Tetragonal TiTaZn2 from first principles

TiTaZn2 was derived from TiTaIn2 (P4/mmm; itself a constructed crystal) by replacing In by Zn.

Method
r2SCAN: meta-GGA DFT (our DFT code), gave the structure
HSE06: hybrid DFT (our DFT code), relaxed for itself
PBEsol: plane-wave DFT (our DFT code), relaxed for itself

Computing times, on virtual CPUs of a shared AMD EPYC server
Method | k-points | One run
r2SCAN (our DFT code) | 14×14×5 | 50 s on 1 CPU
r2SCAN (VASP) | 14×14×5 | not given
PBEsol (our DFT code) | 14×14×5 | 30 s on 1 CPU
SCAN+rVV10 (VASP) | 14×14×5 | not given
r2SCAN+rVV10 (our DFT code) | 14×14×5 | 41 s on 1 CPU
HSE06 (our DFT code) | 11×11×4 | 51 s on 4 CPUs
HISS (our DFT code) | 11×11×4 | 47 s on 4 CPUs
PBEsol+DMFT (w2dynamics) | 18×18×8 | not given
One run is the wall time to compute the 4-atom cell from scratch, at fixed geometry with those k-points, plus any analysis of its bands, orbitals and charges, which differs between methods. DMFT's k-points and times are for primitive cells, which can have fewer atoms, and one run covers its bands and all the iterations of its loop.

r2SCAN tends to overstate a metal's moments. HSE06 tends to make a metal's bands too wide and its moments too large, so a GGA is often nearer to measurement. The density of states is a broadened average over interpolated bands, and can be 20% or more from the value at the Fermi level itself. Bulk TiTaZn2 was computed with parallel spins. At its relaxed geometry under PBEsol, one antiparallel start ends within 15 meV per magnetic atom, so the true order is left open. That test may not hold for r2SCAN, which finds much larger moments.

Structure
data_TiTaZn2
_symmetry_space_group_name_H-M 'P4/mmm'
_symmetry_Int_Tables_number 123
_cell_length_a 2.824
_cell_length_b 2.824
_cell_length_c 7.796
_cell_angle_alpha 90
_cell_angle_beta 90
_cell_angle_gamma 90
loop_
_atom_site_label
_atom_site_fract_x
_atom_site_fract_y
_atom_site_fract_z
Ti1 0 0 0
Zn1 0.5 0.5 0.2467
Ta1 0 0 0.5

Stability
At 0 K, PBEsol finds no imaginary vibration at the zone centre.

Properties
Property | r2SCAN | HSE06 | PBEsol
Formation energy (eV/atom) | −0.151 | −0.124 | −0.115
Spin moment per atom (μB) | 0.22 | 0.26 | 0.03
Volume per atom (Å³) | 15.54 | 15.80 | 15.15
Bulk modulus (GPa) | n/a | n/a | 147
Density of states at E_F (states/eV per atom) | 0.43 | 0.36 | 0.80
Shear modulus (GPa) | n/a | n/a | 71

It has no band gap in r2SCAN, and the states at the Fermi level are mainly Ti d and Ta d. It has none in HSE06 or HISS either. Dynamical mean-field theory (PBEsol+DMFT in w2dynamics; U = 3.7 eV and J = 0.57 eV on Ti d) describes the paramagnet at 600 K. Such results depend on U and J. The paramagnet is a metal whose quasiparticles are damped, so its mass enhancement is rough. It has a mass enhancement of 1.4 and no large unscreened d moment.